Relaxed structures from a DFT study of SiI2(CH3)2 adsorbed on Cu(111)

They can include metastable forms and reference structures, such as a clean host or a free molecule. Learned potentials proposed many of the starting structures, and made any amorphous part.

A slab (C2Cu64H6I2Si), relaxed in rev-vdW-DF2 with the first 32 atoms held:
75
Lattice="10.2041 0 0 -5.102 8.837 0 0 0 25" pbc="T T F"
Cu 1.276 0.736 6
Cu 3.826 0.736 6
Cu 6.378 0.736 6
Cu 8.929 0.736 6
Cu 0 2.946 6
Cu 2.551 2.946 6
Cu 5.102 2.946 6
Cu 7.653 2.946 6
Cu -1.276 5.155 6
Cu 1.275 5.155 6
Cu 3.826 5.155 6
Cu 6.378 5.155 6
Cu -2.551 7.364 6
Cu 0 7.364 6
Cu 2.551 7.364 6
Cu 5.102 7.364 6
Cu 0 0 8.083
Cu 2.551 0 8.083
Cu 5.102 0 8.083
Cu 7.653 0 8.083
Cu -1.276 2.209 8.083
Cu 1.275 2.209 8.083
Cu 3.826 2.209 8.083
Cu 6.378 2.209 8.083
Cu -2.551 4.418 8.083
Cu 0 4.418 8.083
Cu 2.551 4.418 8.083
Cu 5.102 4.418 8.083
Cu -3.827 6.628 8.083
Cu -1.276 6.628 8.083
Cu 1.276 6.628 8.083
Cu 3.826 6.628 8.083
Cu 2.517 1.494 10.142
Cu 5.065 1.494 10.137
Cu -1.311 3.701 10.148
Cu 1.245 3.7 10.138
Cu 3.791 3.702 10.143
Cu 6.34 3.703 10.145
Cu -2.587 5.912 10.146
Cu -0.034 5.913 10.148
Cu 5.066 5.911 10.144
Cu -3.862 8.121 10.144
Cu -1.312 8.122 10.145
Cu -0.039 1.49 10.155
Cu 7.628 1.492 10.156
Cu 2.516 5.917 10.155
Cu 1.246 8.114 10.156
Cu 3.783 8.126 10.18
Cu 1.253 0.759 12.196
Cu 3.785 0.763 12.209
Cu 6.324 0.768 12.182
Cu -0.035 2.985 12.192
Cu 2.512 2.968 12.212
Cu 5.059 2.969 12.209
Cu 7.602 2.985 12.199
Cu -1.324 5.183 12.211
Cu 1.224 5.165 12.191
Cu 3.795 5.164 12.197
Cu 6.336 5.179 12.214
Cu -2.593 7.388 12.214
Cu -0.06 7.389 12.2
Cu 5.074 7.38 12.196
Cu 8.889 0.77 12.255
Cu 2.502 7.382 12.256
H 5.726 1.178 14.781
I 9.396 1.312 15.078
I 2.227 6.709 15.081
C 5.913 1.065 15.862
Si 7.485 0.12 16.174
H 5.058 0.531 16.305
H 5.984 2.071 16.305
C 2.791 8.713 17.983
H 3.725 8.149 18.106
H 8.003 0.854 18.474
H 1.976 8.16 18.474

A slab (C2Cu64H6I2Si), relaxed in rev-vdW-DF2 with the first 32 atoms held:
75
Lattice="10.2041 0 0 -5.102 8.837 0 0 0 25" pbc="T T F"
Cu 1.276 0.736 6
Cu 3.826 0.736 6
Cu 6.378 0.736 6
Cu 8.929 0.736 6
Cu 0 2.946 6
Cu 2.551 2.946 6
Cu 5.102 2.946 6
Cu 7.653 2.946 6
Cu -1.276 5.155 6
Cu 1.275 5.155 6
Cu 3.826 5.155 6
Cu 6.378 5.155 6
Cu -2.551 7.364 6
Cu 0 7.364 6
Cu 2.551 7.364 6
Cu 5.102 7.364 6
Cu 0 0 8.083
Cu 2.551 0 8.083
Cu 5.102 0 8.083
Cu 7.653 0 8.083
Cu -1.276 2.209 8.083
Cu 1.275 2.209 8.083
Cu 3.826 2.209 8.083
Cu 6.378 2.209 8.083
Cu -2.551 4.418 8.083
Cu 0 4.418 8.083
Cu 2.551 4.418 8.083
Cu 5.102 4.418 8.083
Cu -3.827 6.628 8.083
Cu -1.276 6.628 8.083
Cu 1.276 6.628 8.083
Cu 3.826 6.628 8.083
Cu 5.068 1.494 10.142
Cu 7.616 1.494 10.137
Cu -1.313 3.703 10.145
Cu 1.24 3.701 10.148
Cu 3.796 3.7 10.138
Cu 6.342 3.702 10.142
Cu -2.587 5.912 10.144
Cu -0.036 5.912 10.147
Cu 2.517 5.913 10.148
Cu -1.311 8.121 10.144
Cu 1.239 8.123 10.145
Cu -0.026 1.492 10.156
Cu 2.512 1.49 10.155
Cu 5.067 5.917 10.155
Cu -3.87 8.126 10.18
Cu 3.797 8.114 10.156
Cu 3.803 0.759 12.196
Cu 6.336 0.763 12.208
Cu 8.875 0.768 12.181
Cu -0.051 2.985 12.199
Cu 2.516 2.985 12.192
Cu 5.063 2.969 12.212
Cu 7.609 2.969 12.208
Cu -1.317 5.179 12.214
Cu 1.227 5.183 12.211
Cu 3.775 5.166 12.191
Cu 6.346 5.165 12.197
Cu -2.579 7.38 12.197
Cu -0.042 7.388 12.214
Cu 2.491 7.389 12.199
Cu 1.236 0.77 12.255
Cu 5.053 7.382 12.256
H 8.261 1.171 14.772
I 1.727 1.329 15.078
I 4.784 6.713 15.083
C 8.447 1.062 15.853
Si 10.024 0.128 16.172
H 7.594 0.523 16.297
H 8.511 2.069 16.294
C -4.878 8.728 17.982
H -3.939 8.173 18.11
H 0.324 0.873 18.47
H 4.515 8.17 18.473

A slab (C2Cu64H6I2Si), relaxed in rev-vdW-DF2 with the first 32 atoms held:
75
Lattice="10.2041 0 0 -5.102 8.837 0 0 0 25" pbc="T T F"
Cu 1.276 0.736 6
Cu 3.826 0.736 6
Cu 6.378 0.736 6
Cu 8.929 0.736 6
Cu 0 2.946 6
Cu 2.551 2.946 6
Cu 5.102 2.946 6
Cu 7.653 2.946 6
Cu -1.276 5.155 6
Cu 1.275 5.155 6
Cu 3.826 5.155 6
Cu 6.378 5.155 6
Cu -2.551 7.364 6
Cu 0 7.364 6
Cu 2.551 7.364 6
Cu 5.102 7.364 6
Cu 0 0 8.083
Cu 2.551 0 8.083
Cu 5.102 0 8.083
Cu 7.653 0 8.083
Cu -1.276 2.209 8.083
Cu 1.275 2.209 8.083
Cu 3.826 2.209 8.083
Cu 6.378 2.209 8.083
Cu -2.551 4.418 8.083
Cu 0 4.418 8.083
Cu 2.551 4.418 8.083
Cu 5.102 4.418 8.083
Cu -3.827 6.628 8.083
Cu -1.276 6.628 8.083
Cu 1.276 6.628 8.083
Cu 3.826 6.628 8.083
Cu -0.036 1.494 10.144
Cu 7.619 1.495 10.143
Cu -1.313 3.704 10.142
Cu 6.345 3.704 10.139
Cu -2.587 5.909 10.143
Cu -0.04 5.909 10.136
Cu 2.516 5.911 10.146
Cu 5.068 5.912 10.146
Cu -3.862 8.12 10.145
Cu 1.24 8.121 10.146
Cu 3.792 8.123 10.148
Cu 2.521 1.498 10.179
Cu 5.061 1.486 10.154
Cu 1.244 3.698 10.155
Cu 3.782 3.702 10.155
Cu -1.313 8.126 10.153
Cu 1.213 0.753 12.194
Cu 6.349 0.763 12.196
Cu 8.881 0.762 12.215
Cu -0.064 2.968 12.196
Cu 5.069 2.975 12.18
Cu 7.607 2.972 12.21
Cu -1.324 5.178 12.21
Cu 1.222 5.197 12.191
Cu 3.789 5.194 12.198
Cu 6.332 5.178 12.211
Cu -2.608 7.373 12.194
Cu -0.036 7.372 12.191
Cu 2.511 7.392 12.21
Cu 5.055 7.388 12.216
Cu 3.789 0.753 12.25
Cu 2.503 2.981 12.255
H 5.74 3.244 14.786
I 3.987 0.008 15.048
I 2.082 3.539 15.074
C 5.546 3.128 15.866
Si 3.933 2.252 16.166
H 6.376 2.552 16.304
H 5.52 4.131 16.32
C 3.511 2.007 17.971
H 2.55 1.489 18.087
H 4.296 1.41 18.458
H 3.448 2.984 18.474

A slab (C2Cu64H6I2Si), relaxed in rev-vdW-DF2 with the first 32 atoms held:
75
Lattice="10.2041 0 0 -5.102 8.837 0 0 0 25" pbc="T T F"
Cu 1.276 0.736 6
Cu 3.826 0.736 6
Cu 6.378 0.736 6
Cu 8.929 0.736 6
Cu 0 2.946 6
Cu 2.551 2.946 6
Cu 5.102 2.946 6
Cu 7.653 2.946 6
Cu -1.276 5.155 6
Cu 1.275 5.155 6
Cu 3.826 5.155 6
Cu 6.378 5.155 6
Cu -2.551 7.364 6
Cu 0 7.364 6
Cu 2.551 7.364 6
Cu 5.102 7.364 6
Cu 0 0 8.083
Cu 2.551 0 8.083
Cu 5.102 0 8.083
Cu 7.653 0 8.083
Cu -1.276 2.209 8.083
Cu 1.275 2.209 8.083
Cu 3.826 2.209 8.083
Cu 6.378 2.209 8.083
Cu -2.551 4.418 8.083
Cu 0 4.418 8.083
Cu 2.551 4.418 8.083
Cu 5.102 4.418 8.083
Cu -3.827 6.628 8.083
Cu -1.276 6.628 8.083
Cu 1.276 6.628 8.083
Cu 3.826 6.628 8.083
Cu 5.067 1.493 10.144
Cu 7.616 1.494 10.145
Cu -1.312 3.703 10.137
Cu 6.343 3.703 10.142
Cu -2.586 5.91 10.142
Cu -0.037 5.912 10.145
Cu 2.515 5.91 10.148
Cu 5.071 5.909 10.138
Cu -1.311 8.121 10.144
Cu 1.239 8.121 10.146
Cu 3.792 8.122 10.148
Cu -0.029 1.485 10.156
Cu 2.508 1.498 10.18
Cu 1.25 3.701 10.156
Cu 3.787 3.699 10.155
Cu -3.861 8.126 10.155
Cu 3.799 0.752 12.196
Cu 6.336 0.76 12.214
Cu 8.869 0.761 12.199
Cu -0.054 2.976 12.182
Cu 5.079 2.968 12.197
Cu 7.612 2.971 12.209
Cu -1.319 5.177 12.209
Cu 1.224 5.194 12.199
Cu 3.791 5.194 12.191
Cu 6.338 5.177 12.212
Cu -2.582 7.373 12.196
Cu -0.041 7.388 12.214
Cu 2.503 7.392 12.211
Cu 5.05 7.374 12.192
Cu 1.227 0.753 12.255
Cu 2.511 2.978 12.256
H -0.69 3.301 14.772
I 0.995 0.039 15.077
I 2.977 3.53 15.079
C -0.501 3.195 15.854
Si 1.093 2.291 16.171
H -1.343 2.639 16.296
H -0.458 4.202 16.296
C 1.503 2.058 17.98
H 2.45 1.519 18.106
H 0.701 1.485 18.47
H 1.585 3.039 18.471

A slab (C2Cu64H6I2Si), relaxed in rev-vdW-DF2 with the first 32 atoms held:
75
Lattice="10.2041 0 0 -5.102 8.837 0 0 0 25" pbc="T T F"
Cu 1.276 0.736 6
Cu 3.826 0.736 6
Cu 6.378 0.736 6
Cu 8.929 0.736 6
Cu 0 2.946 6
Cu 2.551 2.946 6
Cu 5.102 2.946 6
Cu 7.653 2.946 6
Cu -1.276 5.155 6
Cu 1.275 5.155 6
Cu 3.826 5.155 6
Cu 6.378 5.155 6
Cu -2.551 7.364 6
Cu 0 7.364 6
Cu 2.551 7.364 6
Cu 5.102 7.364 6
Cu 0 0 8.083
Cu 2.551 0 8.083
Cu 5.102 0 8.083
Cu 7.653 0 8.083
Cu -1.276 2.209 8.083
Cu 1.275 2.209 8.083
Cu 3.826 2.209 8.083
Cu 6.378 2.209 8.083
Cu -2.551 4.418 8.083
Cu 0 4.418 8.083
Cu 2.551 4.418 8.083
Cu 5.102 4.418 8.083
Cu -3.827 6.628 8.083
Cu -1.276 6.628 8.083
Cu 1.276 6.628 8.083
Cu 3.826 6.628 8.083
Cu 2.515 1.493 10.144
Cu 5.066 1.494 10.146
Cu 7.619 1.494 10.148
Cu 3.791 3.703 10.144
Cu 6.34 3.704 10.145
Cu -2.588 5.912 10.137
Cu 5.067 5.912 10.142
Cu -3.862 8.119 10.142
Cu -1.313 8.121 10.145
Cu 1.24 8.119 10.148
Cu 3.796 8.118 10.138
Cu -0.035 1.498 10.155
Cu -1.305 3.695 10.156
Cu 1.232 3.707 10.18
Cu -0.026 5.91 10.156
Cu 2.511 5.908 10.156
Cu 1.245 0.745 12.196
Cu 8.876 0.746 12.192
Cu 3.785 0.76 12.214
Cu 6.329 0.764 12.211
Cu 2.523 2.962 12.196
Cu 5.06 2.969 12.214
Cu 7.593 2.97 12.199
Cu -1.33 5.185 12.182
Cu 3.802 5.177 12.197
Cu 6.335 5.181 12.208
Cu -2.595 7.386 12.209
Cu -0.051 7.403 12.2
Cu 2.516 7.403 12.191
Cu 5.062 7.386 12.212
Cu -0.049 2.962 12.254
Cu 1.235 5.187 12.257
H -2 5.474 14.777
I -0.275 2.233 15.072
I 1.665 5.745 15.085
C -1.81 5.368 15.858
Si -0.204 4.483 16.172
H -2.645 4.802 16.3
H -1.778 6.376 16.301
C 0.207 4.247 17.981
H 1.161 3.719 18.105
H -0.587 3.661 18.468
H 0.277 5.227 18.476
